Relaxed structures: R-3 MgTiO3(0001) on R-3m La2GeI2(0001)

3 cells of MgTiO3(0001) on 4 of La2GeI2(0001), with [1-100] along [1-210]; the film is strained by +2.5% and +2.5% in the plane and −1.2% along its normal. The learned potential PET-MAD placed the film on the substrate, for up to three pairs of terminations. DFT then relaxed up to 6 Å on each side of the interface, with the rest of the substrate held and the rest of the film rigid, and the same atoms of each slab alone.

The interface (12 Ge, 24 I, 24 La, 24 Mg, 72 O and 24 Ti atoms), relaxed in r2SCAN+rVV10:
180
Lattice="8.9543 0 0 -4.4771 7.7546 0 0 0 61.44" pbc="T T F"
I -0.001 0.007 6.534
I 4.476 0.007 6.534
I -2.24 3.884 6.534
I 2.237 3.884 6.534
La 2.237 1.294 8.609
La 6.714 1.294 8.609
La -0.001 5.171 8.609
La 4.476 5.171 8.609
Ge -0.001 2.588 10.279
Ge 4.476 2.588 10.279
Ge -2.24 6.465 10.279
Ge 2.237 6.465 10.279
La 0 0 11.968
La 4.477 0 11.968
La -2.239 3.877 11.968
La 2.239 3.877 11.968
I 2.239 1.292 14.03
I 6.716 1.292 14.03
I 0 5.17 14.03
I 4.477 5.17 14.03
I 0 2.585 17.371
I 4.477 2.585 17.371
I -2.239 6.462 17.371
I 2.239 6.462 17.371
La 0 0 19.433
La 4.477 0 19.433
La -2.239 3.877 19.433
La 2.239 3.877 19.433
Ge 2.239 1.292 21.108
Ge 6.716 1.292 21.108
Ge 0 5.17 21.108
Ge 4.477 5.17 21.108
La 0 2.585 22.783
La 4.477 2.585 22.783
La -2.239 6.462 22.783
La 2.239 6.462 22.783
I 0 0 24.845
I 4.477 0 24.845
I -2.239 3.877 24.845
I 2.239 3.877 24.845
I 2.239 1.292 28.186
I 6.716 1.292 28.186
I 0 5.17 28.186
I 4.477 5.17 28.186
La 0 2.585 30.248
La 4.477 2.585 30.248
La -2.239 6.462 30.248
La 2.239 6.462 30.248
Ge 4.474 0.001 31.925
Ge 8.949 0.003 31.926
Ge 2.236 3.88 31.927
Ge 6.713 3.88 31.934
La 2.233 1.296 33.595
La 6.707 1.289 33.611
La 0.002 5.181 33.61
La 4.464 5.18 33.611
I 0.001 2.561 35.658
I 4.45 2.599 35.662
I -2.218 6.482 35.658
I 2.238 6.466 35.664
Mg -0.658 1.391 38.572
Mg 3.802 3.953 38.585
Mg -0.686 6.564 38.587
O 6.669 0.413 38.843
O 0.993 0.455 38.841
O 3.779 0.708 38.84
O 2.165 2.992 38.843
O 0.975 5.642 38.849
O 3.77 5.852 38.847
O 5.473 3.061 38.881
O -0.719 3.282 38.883
O -2.294 5.566 38.885
Ti 5.307 1.382 39.644
Ti 0.813 3.975 39.648
Ti -3.661 6.552 39.648
Ti 2.313 1.389 40.139
Ti 2.314 6.551 40.136
Ti -2.168 3.969 40.169
O 3.857 2.112 40.999
O 6.639 2.257 41.019
O 0.911 2.361 41.001
O -0.607 4.695 41.019
O 2.168 4.852 40.997
O 5.382 4.954 41.021
O 3.861 7.28 40.997
O -2.308 7.438 40.999
O 0.91 7.533 40.994
Mg -0.672 1.383 41.926
Mg 3.803 3.971 41.929
Mg -0.671 6.557 41.927
Mg 5.299 1.387 42.513
Mg 0.818 3.971 42.515
Mg -3.656 6.553 42.514
O 3.688 0.371 43.39
O 6.981 0.5 43.391
O 0.748 0.701 43.39
O -0.789 2.956 43.39
O 2.504 3.085 43.391
O 5.225 3.286 43.39
O 3.688 5.541 43.39
O -1.973 5.67 43.391
O 0.748 5.871 43.39
Ti 2.313 1.385 44.181
Ti -2.164 3.97 44.181
Ti 2.313 6.555 44.181
Ti -0.672 1.385 44.801
Ti 3.806 3.97 44.801
Ti -0.672 6.555 44.801
O 0.896 2.069 45.59
O 3.614 2.273 45.591
O 6.907 2.401 45.59
O 5.374 4.654 45.59
O -0.863 4.858 45.591
O 2.43 4.985 45.59
O 0.896 7.239 45.59
O 3.614 7.443 45.591
O -2.047 7.57 45.59
Mg 5.298 1.385 46.443
Mg 0.821 3.97 46.443
Mg -3.656 6.555 46.443
Mg 2.313 1.385 47.084
Mg -2.164 3.97 47.084
Mg 2.313 6.555 47.084
O 0.704 0.371 47.935
O 3.996 0.5 47.936
O 6.717 0.701 47.935
O 5.181 2.956 47.935
O -0.481 3.085 47.936
O 2.24 3.286 47.935
O 0.704 5.541 47.935
O 3.996 5.67 47.936
O -2.237 5.871 47.935
Ti -0.672 1.385 48.726
Ti 3.805 3.97 48.726
Ti -0.672 6.555 48.726
Ti 5.298 1.385 49.346
Ti 0.821 3.97 49.346
Ti -3.656 6.555 49.346
O 6.866 2.069 50.135
O 0.63 2.273 50.136
O 3.922 2.401 50.135
O 2.389 4.654 50.135
O 5.107 4.858 50.136
O -0.555 4.985 50.135
O -2.088 7.239 50.135
O 0.63 7.443 50.136
O 3.922 7.57 50.135
Mg 2.314 1.387 51.023
Mg -2.163 3.972 51.023
Mg 2.314 6.556 51.023
Mg -0.671 1.387 51.593
Mg 3.806 3.971 51.593
Mg -0.671 6.556 51.593
O 6.709 0.409 52.527
O 0.962 0.511 52.526
O 3.75 0.653 52.525
O 2.232 2.994 52.527
O 5.439 3.095 52.526
O -0.727 3.238 52.525
O -2.245 5.579 52.527
O 0.962 5.68 52.526
O 3.75 5.823 52.525
Ti 5.298 1.385 53.373
Ti 0.821 3.97 53.373
Ti -3.656 6.555 53.373
Ti 2.314 1.384 53.898
Ti -2.163 3.969 53.898
Ti 2.314 6.554 53.898
O 3.846 2.067 54.673
O 6.617 2.301 54.677
O 0.955 2.37 54.674
O -0.631 4.652 54.673
O 2.139 4.886 54.677
O 5.432 4.955 54.674
O 3.846 7.237 54.673
O -2.338 7.471 54.677
O 0.955 7.54 54.674
Mg -0.671 1.384 54.893
Mg 3.806 3.969 54.893
Mg -0.671 6.554 54.893

The strained slab of R-3 MgTiO3(0001) alone (24 Mg, 72 O and 24 Ti atoms), relaxed in r2SCAN+rVV10:
120
Lattice="8.9543 0 0 -4.4771 7.7546 0 0 0 30.24" pbc="T T F"
Mg -0.669 1.389 7.019
Mg 3.808 3.974 7.019
Mg -0.669 6.559 7.019
O 6.66 0.406 7.203
O 0.995 0.472 7.203
O 3.77 0.702 7.203
O 2.183 2.991 7.203
O 5.472 3.057 7.203
O -0.707 3.287 7.203
O -2.294 5.576 7.203
O 0.995 5.642 7.203
O 3.77 5.872 7.203
Ti 5.301 1.389 7.984
Ti 0.823 3.974 7.984
Ti -3.654 6.558 7.984
Ti 2.316 1.389 8.489
Ti -2.161 3.974 8.489
Ti 2.316 6.559 8.489
O 3.867 2.124 9.349
O 6.654 2.263 9.348
O 0.904 2.365 9.349
O -0.61 4.708 9.349
O 2.177 4.847 9.348
O 5.381 4.95 9.349
O 3.867 7.293 9.349
O -2.3 7.432 9.348
O 0.904 7.534 9.349
Mg -0.669 1.389 10.285
Mg 3.808 3.973 10.285
Mg -0.669 6.558 10.285
Mg 5.301 1.388 10.858
Mg 0.824 3.973 10.858
Mg -3.653 6.558 10.858
O 3.691 0.374 11.741
O 6.984 0.502 11.741
O 0.75 0.704 11.74
O -0.786 2.959 11.741
O 2.507 3.087 11.741
O 5.228 3.289 11.74
O 3.691 5.544 11.741
O -1.97 5.672 11.741
O 0.75 5.874 11.74
Ti 2.316 1.388 12.531
Ti -2.162 3.973 12.531
Ti 2.316 6.558 12.531
Ti -0.669 1.388 13.151
Ti 3.808 3.973 13.151
Ti -0.669 6.558 13.151
O 0.899 2.072 13.941
O 3.617 2.276 13.941
O 6.91 2.403 13.941
O 5.376 4.657 13.941
O -0.86 4.861 13.941
O 2.433 4.988 13.941
O 0.899 7.242 13.941
O 3.617 7.446 13.941
O -2.045 7.573 13.941
Mg 5.301 1.388 14.794
Mg 0.824 3.973 14.794
Mg -3.654 6.558 14.794
Mg 2.316 1.388 15.434
Mg -2.162 3.973 15.434
Mg 2.316 6.557 15.434
O 0.706 0.374 16.286
O 3.999 0.502 16.286
O 6.72 0.704 16.285
O 5.184 2.959 16.286
O -0.478 3.087 16.286
O 2.243 3.289 16.285
O 0.706 5.544 16.286
O 3.999 5.672 16.286
O -2.234 5.874 16.285
Ti -0.669 1.388 17.076
Ti 3.808 3.973 17.076
Ti -0.669 6.558 17.076
Ti 5.301 1.388 17.696
Ti 0.824 3.973 17.696
Ti -3.653 6.558 17.696
O 6.869 2.072 18.485
O 0.632 2.276 18.486
O 3.925 2.403 18.486
O 2.392 4.657 18.485
O 5.11 4.861 18.486
O -0.552 4.988 18.486
O -2.086 7.242 18.485
O 0.632 7.446 18.486
O 3.925 7.573 18.486
Mg 2.316 1.389 19.373
Mg -2.161 3.974 19.373
Mg 2.317 6.559 19.373
Mg -0.668 1.389 19.943
Mg 3.809 3.974 19.943
Mg -0.668 6.559 19.943
O 6.712 0.411 20.877
O 0.965 0.513 20.876
O 3.752 0.656 20.875
O 2.235 2.996 20.877
O 5.442 3.098 20.876
O -0.725 3.24 20.875
O -2.242 5.581 20.877
O 0.965 5.683 20.876
O 3.752 5.825 20.875
Ti 5.301 1.388 21.723
Ti 0.824 3.973 21.723
Ti -3.654 6.558 21.723
Ti 2.317 1.387 22.248
Ti -2.16 3.972 22.248
Ti 2.317 6.557 22.248
O 3.849 2.07 23.024
O 6.619 2.304 23.027
O 0.958 2.373 23.024
O -0.628 4.654 23.024
O 2.142 4.889 23.027
O 5.435 4.958 23.024
O 3.849 7.239 23.024
O -2.335 7.474 23.027
O 0.957 7.543 23.024
Mg -0.668 1.387 23.243
Mg 3.809 3.972 23.243
Mg -0.668 6.556 23.243
